Relaxed structures: C2/c BiVO4(010) on Fm-3m LiCl(100)

1 cell of BiVO4(010) on 2 of LiCl(100), with [101] along [001]; the film is strained by −0.5% and −0.7% in the plane and +1.0% along its normal. The learned potential PET-MAD placed the film on the substrate, for up to three pairs of terminations. DFT then relaxed up to 6 Å on each side of the interface, with the rest of the substrate held and the rest of the film rigid, and the same atoms of each slab alone.

The interface (8 Bi, 16 Cl, 16 Li, 32 O and 8 V atoms), relaxed in r2SCAN+rVV10:
80
Lattice="3.5939 3.5939 0 -3.5939 3.5939 0 0 0 56" pbc="T T F"
Cl -3.591 3.591 7.042
Cl 0.003 3.591 7.042
Li -1.794 1.8 7.218
Li 1.8 1.8 7.218
Li -3.585 3.6 9.582
Li 0.009 3.6 9.582
Cl -1.797 5.388 9.648
Cl 1.797 5.388 9.648
Cl 0 0 12.167
Li -1.797 1.797 12.167
Li 1.797 1.797 12.167
Cl 0 3.594 12.167
Li 0 0 14.708
Cl -1.797 1.797 14.708
Cl 1.797 1.797 14.708
Li 0 3.594 14.708
Cl 0 0 17.25
Li -1.797 1.797 17.25
Li 1.797 1.797 17.25
Cl 0 3.594 17.25
Li 0 0 19.791
Cl -1.797 1.797 19.791
Cl 1.797 1.797 19.791
Li 0 3.594 19.791
Li -1.813 1.846 22.332
Cl 0.036 3.583 22.329
Cl 3.563 3.61 22.329
Li -1.779 5.349 22.33
Cl -1.85 1.939 24.879
Li 0.151 3.54 24.857
Li 3.451 3.655 24.855
Cl -1.734 5.26 24.877
O 0.423 3.387 26.858
O 3.185 3.812 26.856
Bi -1.792 3.617 27.765
V 1.802 3.612 27.792
O 2.111 2.133 28.7
O 1.487 5.106 28.677
O -3.204 3.963 29.647
O -0.38 3.274 29.651
V 0.013 1.823 30.538
Bi 0.008 5.416 30.574
O -1.34 1.429 31.494
O 1.369 2.214 31.494
O -3.165 3.191 32.601
O -0.399 4.047 32.602
V -1.783 3.618 33.531
Bi 1.81 3.62 33.526
O 1.384 1.421 34.45
O -1.36 2.221 34.452
O 3.182 3.217 35.507
O 0.439 4.019 35.503
Bi 0.016 1.819 36.432
V 0.015 5.414 36.427
O -2.197 2.249 37.356
O -1.369 4.988 37.356
O -0.399 0.453 38.439
O 0.429 3.191 38.438
Bi -1.784 3.62 39.364
V 1.811 3.618 39.368
O 1.384 5.015 40.287
O -1.36 5.815 40.289
O -0.412 3.217 41.345
O -3.155 4.019 41.341
V 0.015 1.82 42.265
Bi 0.016 5.413 42.27
O -1.369 1.394 43.193
O 1.397 2.249 43.193
O -3.129 3.221 44.308
O -0.435 4.016 44.306
Bi 1.812 3.619 45.249
V -1.782 3.62 45.258
O 1.422 1.477 46.156
O -1.396 2.17 46.16
O 3.259 3.332 47.117
O 0.355 3.913 47.105
Bi 0.01 1.826 47.985
V 0.015 5.417 48.016
O -1.319 5.134 48.96
O 1.358 5.688 48.956

The strained slab of C2/c BiVO4(010) alone (8 Bi, 32 O and 8 V atoms), relaxed in r2SCAN+rVV10:
48
Lattice="3.5939 3.5939 0 -3.5939 3.5939 0 0 0 35.84" pbc="T T F"
O 0.542 3.284 6.842
O 3.21 3.861 6.927
V 1.806 3.623 7.827
Bi -1.871 3.656 7.858
O 1.394 5.157 8.669
O 2.096 2.145 8.788
O -0.405 3.28 9.706
O -3.212 3.969 9.671
V 0.02 1.839 10.585
Bi 0 5.421 10.596
O -1.325 1.423 11.527
O 1.367 2.22 11.547
O -3.162 3.193 12.654
O -0.397 4.049 12.655
V -1.78 3.62 13.584
Bi 1.812 3.622 13.58
O 1.387 1.423 14.503
O -1.357 2.223 14.505
O 3.185 3.219 15.56
O 0.442 4.02 15.556
Bi 0.019 1.821 16.486
V 0.018 5.416 16.48
O -2.194 2.251 17.409
O -1.366 4.99 17.409
O -0.397 0.455 18.493
O 0.431 3.193 18.492
Bi -1.781 3.622 19.417
V 1.814 3.62 19.421
O 1.386 5.017 20.34
O -1.357 5.817 20.343
O -0.409 3.219 21.398
O -3.152 4.02 21.394
V 0.018 1.822 22.318
Bi 0.019 5.415 22.323
O -1.366 1.396 23.246
O 1.4 2.251 23.247
O -3.126 3.223 24.361
O -0.432 4.018 24.359
V -1.779 3.622 25.311
Bi 1.815 3.621 25.302
O 1.425 1.479 26.209
O -1.393 2.172 26.213
O 3.262 3.334 27.171
O 0.358 3.914 27.159
Bi 0.013 1.828 28.038
V 0.018 5.418 28.069
O -1.316 5.136 29.013
O 1.361 5.69 29.009

The interface (8 Bi, 16 Cl, 16 Li, 32 O and 8 V atoms), relaxed in r2SCAN+rVV10:
80
Lattice="3.5939 3.5939 0 -3.5939 3.5939 0 0 0 56" pbc="T T F"
Cl -3.591 3.591 7.032
Cl 0.003 3.591 7.032
Li -1.794 1.8 7.208
Li 1.8 1.8 7.208
Li -3.585 3.6 9.573
Li 0.009 3.6 9.573
Cl -1.797 5.388 9.639
Cl 1.797 5.388 9.639
Cl 0 0 12.157
Li -1.797 1.797 12.157
Li 1.797 1.797 12.157
Cl 0 3.594 12.157
Li 0 0 14.698
Cl -1.797 1.797 14.698
Cl 1.797 1.797 14.698
Li 0 3.594 14.698
Cl 0 0 17.24
Li -1.797 1.797 17.24
Li 1.797 1.797 17.24
Cl 0 3.594 17.24
Li 0 0 19.781
Cl -1.797 1.797 19.781
Cl 1.797 1.797 19.781
Li 0 3.594 19.781
Cl 0.017 0.035 22.319
Cl -0.009 3.562 22.319
Li -1.75 5.411 22.322
Li 1.753 5.377 22.32
Li 0.064 0.152 24.846
Li -0.054 3.45 24.848
Cl 1.669 5.336 24.868
Cl -1.652 5.452 24.87
O 0.221 0.416 26.846
O -0.204 3.182 26.847
V 0.025 1.802 27.78
Bi 0.03 5.398 27.754
O -1.452 1.496 28.691
O 1.519 2.119 28.663
O -3.213 3.217 29.639
O -0.318 3.985 29.645
V -1.764 3.592 30.535
Bi 1.829 3.598 30.568
O -1.375 2.232 31.49
O -2.158 4.95 31.49
O 0.456 3.993 32.578
O -0.395 6.785 32.582
Bi 0.033 1.794 33.508
V 0.032 5.389 33.503
O -2.18 2.224 34.431
O -1.352 4.962 34.431
O -0.383 0.427 35.515
O 0.446 3.166 35.514
Bi -1.767 3.595 36.439
V 1.828 3.592 36.443
O 1.4 4.99 37.362
O -1.343 5.79 37.365
O -0.395 3.191 38.42
O -3.138 3.993 38.416
V 0.032 1.795 39.34
Bi 0.033 5.388 39.345
O -1.352 1.369 40.268
O 1.414 2.224 40.268
O -3.148 3.166 41.351
O -0.383 4.021 41.352
V -1.766 3.592 42.281
Bi 1.827 3.595 42.277
O -1.343 2.196 43.202
O -2.193 4.99 43.2
O 0.424 4.038 44.296
O -0.364 6.739 44.298
Bi 0.033 1.792 45.24
V 0.028 5.388 45.249
O -1.417 5.001 46.15
O -2.118 2.181 46.152
O -0.264 0.336 47.107
O 0.316 3.239 47.115
Bi -1.775 3.573 47.984
V 1.824 3.594 48.013
O 1.549 4.952 48.942
O 2.106 2.274 48.97

The strained slab of C2/c BiVO4(010) alone (8 Bi, 32 O and 8 V atoms), relaxed in r2SCAN+rVV10:
48
Lattice="3.5939 3.5939 0 -3.5939 3.5939 0 0 0 35.84" pbc="T T F"
O -0.32 3.071 6.83
O 0.261 0.403 6.918
V 0.033 1.814 7.815
Bi 0.073 5.496 7.848
O 1.573 2.231 8.645
O -1.434 1.529 8.79
O -3.205 3.238 9.663
O -0.31 4.024 9.703
V -1.744 3.592 10.582
Bi 1.836 3.617 10.591
O -1.367 2.239 11.544
O -2.162 4.939 11.523
O 0.46 3.994 12.632
O -0.39 6.787 12.636
Bi 0.037 1.795 13.561
V 0.036 5.39 13.556
O -2.175 2.225 14.484
O -1.348 4.963 14.484
O -0.378 0.429 15.568
O 0.45 3.167 15.567
Bi -1.763 3.596 16.493
V 1.832 3.594 16.497
O 1.405 4.991 17.416
O -1.338 5.791 17.418
O -0.39 3.192 18.474
O -3.134 3.994 18.47
V 0.036 1.796 19.394
Bi 0.037 5.389 19.399
O -1.348 1.37 20.322
O 1.419 2.225 20.322
O -3.144 3.167 21.405
O -0.378 4.023 21.406
V -1.762 3.594 22.335
Bi 1.831 3.596 22.331
O -1.338 2.197 23.256
O -2.189 4.991 23.254
O 0.429 4.039 24.35
O -0.36 6.74 24.351
Bi 0.038 1.793 25.294
V 0.032 5.389 25.303
O -2.113 2.182 26.206
O -1.413 5.002 26.203
O -0.26 0.337 27.161
O 0.321 3.24 27.168
Bi -1.77 3.575 28.038
V 1.828 3.595 28.067
O 2.11 2.275 29.023
O 1.554 4.953 28.995
